Relaxed point defects in AlAgO2 (Pna21)

Each is one defect in a periodic cell, named by the atoms that it adds and removes. Nearby atoms may have rearranged, and its site needn't be the most stable one. Unless it was free, the lattice is the bulk crystal's, which may come from another functional.

Be in place of one Al atom (Ag16Al15BeO32, charge +1, atomic moments summing to 1.9 μB), loosely relaxed in r2SCAN:
64
Lattice="-5.3942 -6.9694 5.4177 5.3942 -6.9694 5.4177 -5.3942 6.9694 5.4177" pbc="T T T"
O 0.667 -2.272 2.287
O -2.046 -1.249 2.396
Al -0.342 -0.869 2.674
O -0.123 -0.483 4.383
O -2.943 -3.023 4.456
O 1.998 -5.793 5.066
O -0.716 -4.702 5.084
O -3.305 1.234 5.065
O -3.457 -5.771 5.181
Ag -5.237 -2.621 5.318
Ag -5.244 4.504 5.285
Al 0.292 -6.116 5.431
Al 3.03 -4.405 5.423
Ag 0.28 -2.555 5.414
Ag -2.339 -0.947 5.42
Al -4.993 0.865 5.445
Al -2.284 2.644 5.382
Be -5.09 -6.113 5.465
Al -2.407 -4.354 5.467
O -5.285 -6.474 7.055
O 0.151 -6.472 7.149
O 2.841 -3.981 7.124
O -5.177 0.449 7.149
O -2.451 3.033 7.091
O -2.543 -3.949 7.175
O -7.443 -1.199 7.717
O 0.632 -9.258 7.786
O -2.057 -8.15 7.801
O 0.65 -2.246 7.832
O -2.041 -1.18 7.823
Ag -5.551 -4.453 7.861
O -4.759 -2.315 7.863
Ag -3.008 -6.039 8.026
Al -3.038 -9.587 8.096
Al -0.351 -7.832 8.138
Ag 2.425 -6.062 8.1
Ag -0.27 -4.409 8.136
Al -5.759 -0.877 8.146
Ag -3.014 0.996 8.12
Ag -5.687 2.558 8.146
Al 2.323 -9.615 8.151
Al -3.033 -2.595 8.187
Al -0.342 -0.81 8.16
O -2.859 -10.038 9.8
O -8.198 -2.937 9.835
O -0.116 -7.461 9.857
O -2.809 -3.006 9.885
O -5.671 -0.484 9.862
O -0.117 -0.378 9.879
O -5.99 -4.676 10.386
O -3.3 -5.792 10.455
O -0.627 -11.737 10.556
O -0.603 -4.674 10.561
Ag -8.081 -0.859 10.67
Ag -2.416 -7.948 10.795
Al -5.013 -6.093 10.799
Al -2.327 -4.379 10.876
Ag -5.059 -2.533 10.863
Ag -2.364 -0.894 10.861
O -5.221 -6.47 12.515
O -2.557 -4.017 12.588
Al -3.036 -9.577 13.525
Ag -3.087 -6.018 13.702
Ag -5.759 -4.483 13.666

Be in place of one Al atom (Ag16Al15BeO32, atomic moments summing to 1 μB), relaxed in r2SCAN:
64
Lattice="-5.3942 -6.9694 5.4177 5.3942 -6.9694 5.4177 -5.3942 6.9694 5.4177" pbc="T T T"
O 0.688 -2.288 2.319
O -2.019 -1.241 2.369
Al -0.315 -0.87 2.659
O -2.903 -3.016 4.43
O -0.122 -0.478 4.371
O -3.461 -5.754 5.138
O 2.015 -5.779 5.08
O -0.704 -4.711 5.08
O -3.312 1.221 5.071
Ag -5.143 4.504 5.326
Be -5.073 -6.107 5.441
Al 0.315 -6.114 5.431
Al -2.404 -4.363 5.443
Al 3.051 -4.396 5.433
Ag -5.179 -2.622 5.379
Ag 0.299 -2.555 5.426
Ag -2.332 -0.954 5.424
Al -5.005 0.868 5.432
Al -2.293 2.63 5.392
O -5.231 -6.495 7.037
O 0.166 -6.482 7.145
O 2.839 -3.965 7.129
O -2.521 -3.94 7.146
O -5.194 0.467 7.136
O -2.444 3.012 7.105
O -7.433 -1.198 7.746
O 0.659 -9.255 7.775
O -2.029 -8.175 7.799
O -4.742 -2.289 7.816
O 0.658 -2.235 7.817
O -2.033 -1.188 7.809
Ag -5.62 -4.471 7.939
Ag -3.046 -6.047 8.035
Al -3.015 -9.6 8.109
Al 2.349 -9.604 8.133
Al -0.334 -7.84 8.139
Ag 2.432 -6.06 8.119
Ag -0.282 -4.409 8.128
Al -5.746 -0.869 8.136
Ag -3.003 0.973 8.139
Ag -5.684 2.551 8.148
Al -3.033 -2.6 8.16
Al -0.339 -0.808 8.162
O -2.843 -10.032 9.812
O -8.221 -2.973 9.839
O -5.607 -0.482 9.846
O -0.118 -7.461 9.851
O -2.834 -3.011 9.86
O -0.145 -0.356 9.859
O -6.002 -4.684 10.393
O -3.308 -5.782 10.465
O -0.613 -4.68 10.52
O -0.623 -11.732 10.57
Ag -2.395 -7.938 10.816
Al -5.015 -6.096 10.798
Ag -7.957 -0.854 10.778
Ag -2.286 -0.887 10.832
Al -2.324 -4.368 10.854
Ag -5.055 -2.539 10.852
O -5.226 -6.473 12.507
O -2.533 -4.002 12.566
Al -3.037 -9.57 13.546
Ag -3.097 -6.012 13.699
Ag -5.724 -4.477 13.701

Be in place of one Al atom (Ag40Al39BeO80, charge -1), relaxed in r2SCAN:
160
Lattice="0 -13.9388 0 10.7884 -6.9694 5.4177 -5.3942 -6.9694 10.8355" pbc="T T T"
O 0.139 -13.478 1.6
O 2.873 -10.909 1.713
O 0.143 -6.494 1.706
O 2.852 -3.967 1.702
O 3.343 -15.165 2.352
O 0.633 -9.246 2.366
O 3.33 -8.168 2.367
O 0.633 -2.285 2.352
Al -0.358 -14.783 2.644
Ag 2.286 -13.03 2.617
Ag -0.259 -11.46 2.585
Al 2.328 -16.556 2.698
Al 5.025 -14.812 2.705
Ag 5.077 -11.388 2.697
Al 2.326 -9.581 2.711
Al -0.368 -7.843 2.708
Al 5.025 -7.83 2.708
Ag 2.385 -6.025 2.711
Ag -0.305 -4.417 2.708
Ag 5.093 -4.424 2.712
O 2.507 -16.952 4.405
O 7.927 -16.978 4.417
O -0.181 -14.398 4.365
O 5.211 -14.412 4.409
O 2.51 -9.969 4.417
O 7.894 -9.978 4.42
O -0.193 -7.438 4.411
O 5.195 -7.44 4.413
O -0.684 -11.654 5.046
O 7.403 -19.702 5.069
O 10.137 -18.71 5.118
O 4.714 -18.635 5.074
O 2.024 -12.725 5.053
O 7.422 -12.729 5.07
O 4.721 -11.66 5.069
O 2.016 -5.757 5.075
O -0.678 -4.692 5.078
Al 3.022 -18.289 5.417
Al 8.457 -18.333 5.426
Ag 0.257 -16.459 5.39
Ag 5.685 -16.489 5.412
Ag -2.413 -14.875 5.398
Ag 2.961 -14.872 5.4
Ag 8.365 -14.897 5.414
Al 0.324 -13.06 5.381
Al 5.726 -13.068 5.412
Al -2.373 -11.317 5.409
Al 3.025 -11.322 5.408
Al 8.424 -11.317 5.419
Ag 0.257 -9.52 5.413
Ag 5.68 -9.504 5.42
Ag -2.438 -7.911 5.423
Ag 2.961 -7.909 5.426
Ag 8.496 -7.858 5.41
Al 0.323 -6.101 5.421
Al 5.72 -6.103 5.422
Al -2.374 -4.355 5.427
O 5.53 -20.434 7.126
O -2.55 -17.905 7.128
O 2.841 -17.893 7.12
O 8.213 -17.908 7.122
O 0.138 -13.469 7.088
O 5.539 -13.467 7.114
O -2.556 -10.92 7.115
O 2.837 -10.926 7.114
O 8.231 -10.932 7.124
O 0.151 -6.497 7.125
O 8.722 -22.123 7.786
O 0.629 -16.215 7.764
O 6.021 -16.212 7.78
O 8.725 -15.156 7.778
O -2.066 -15.148 7.766
O 3.326 -15.145 7.775
O 0.63 -9.245 7.78
O 6.025 -9.242 7.788
O -2.063 -8.175 7.755
O 3.327 -8.18 7.788
Ag 2.38 -19.964 8.134
Ag 7.806 -19.978 8.118
Ag -0.337 -18.369 8.143
Ag 5.086 -18.365 8.132
Al -3.07 -16.559 8.126
Al 2.32 -16.551 8.123
Al 7.716 -16.562 8.122
Al -0.372 -14.805 8.109
Al 5.02 -14.804 8.125
Ag -3.004 -12.992 8.123
Ag 2.376 -12.994 8.119
Ag 7.787 -13.001 8.127
Ag -0.314 -11.403 8.112
Ag 5.082 -11.398 8.122
Al -3.063 -9.575 8.13
Al 2.322 -9.588 8.127
Al 7.722 -9.587 8.13
Al -0.379 -7.837 8.128
Al 5.021 -7.836 8.134
Ag -3.089 -6.02 8.263
O -0.199 -21.395 9.833
O 5.193 -21.377 9.838
O -2.885 -16.931 9.834
O 2.497 -16.941 9.829
O 7.881 -16.947 9.829
O -0.18 -14.411 9.812
O 5.198 -14.405 9.825
O -2.866 -9.969 9.831
O 2.506 -9.981 9.83
O 7.896 -9.985 9.834
O -3.49 -19.672 10.529
O 1.994 -19.684 10.49
O 7.405 -19.694 10.493
O -0.729 -18.655 10.487
O 4.703 -18.632 10.492
O -3.371 -12.726 10.486
O 2.026 -12.731 10.483
O 7.415 -12.729 10.48
O -0.672 -11.664 10.478
O 4.72 -11.66 10.476
Ag 2.947 -21.844 10.849
Be -5.09 -20.039 10.843
Al 0.297 -20.045 10.835
Al 5.713 -20.035 10.844
Al -2.438 -18.31 10.842
Al 3.009 -18.284 10.837
Ag -5.185 -16.583 10.8
Ag 0.23 -16.503 10.834
Ag -2.437 -14.886 10.838
Al -5.065 -13.07 10.838
Al 0.331 -13.072 10.825
Al 5.722 -13.067 10.838
Al -2.366 -11.316 10.83
Al 3.03 -11.321 10.835
Ag 0.253 -9.501 10.845
Ag -5.154 -9.425 10.798
Ag -2.599 -7.816 10.797
Ag 5.662 -23.45 10.852
Ag 5.654 -16.467 10.867
Ag 2.977 -14.882 10.865
O 0.154 -20.437 12.542
O 5.534 -20.426 12.549
O 2.843 -17.883 12.54
O 0.146 -13.462 12.529
O 5.542 -13.459 12.531
O 2.854 -10.928 12.534
O 0.649 -23.185 13.208
O 6.03 -23.181 13.184
O 3.336 -22.118 13.211
O 0.644 -16.198 13.192
O 6.028 -16.193 13.221
O 3.35 -15.139 13.219
Ag 2.389 -19.96 13.541
Al 2.343 -23.537 13.554
Al 5.033 -21.778 13.554
Ag 5.09 -18.344 13.553
Al 2.336 -16.541 13.555
Al 5.043 -14.761 13.601
Ag 2.402 -12.991 13.561
Ag 5.08 -25.379 13.69
O 5.218 -21.394 15.26
O 5.247 -14.323 15.281
O 4.726 -18.625 15.915
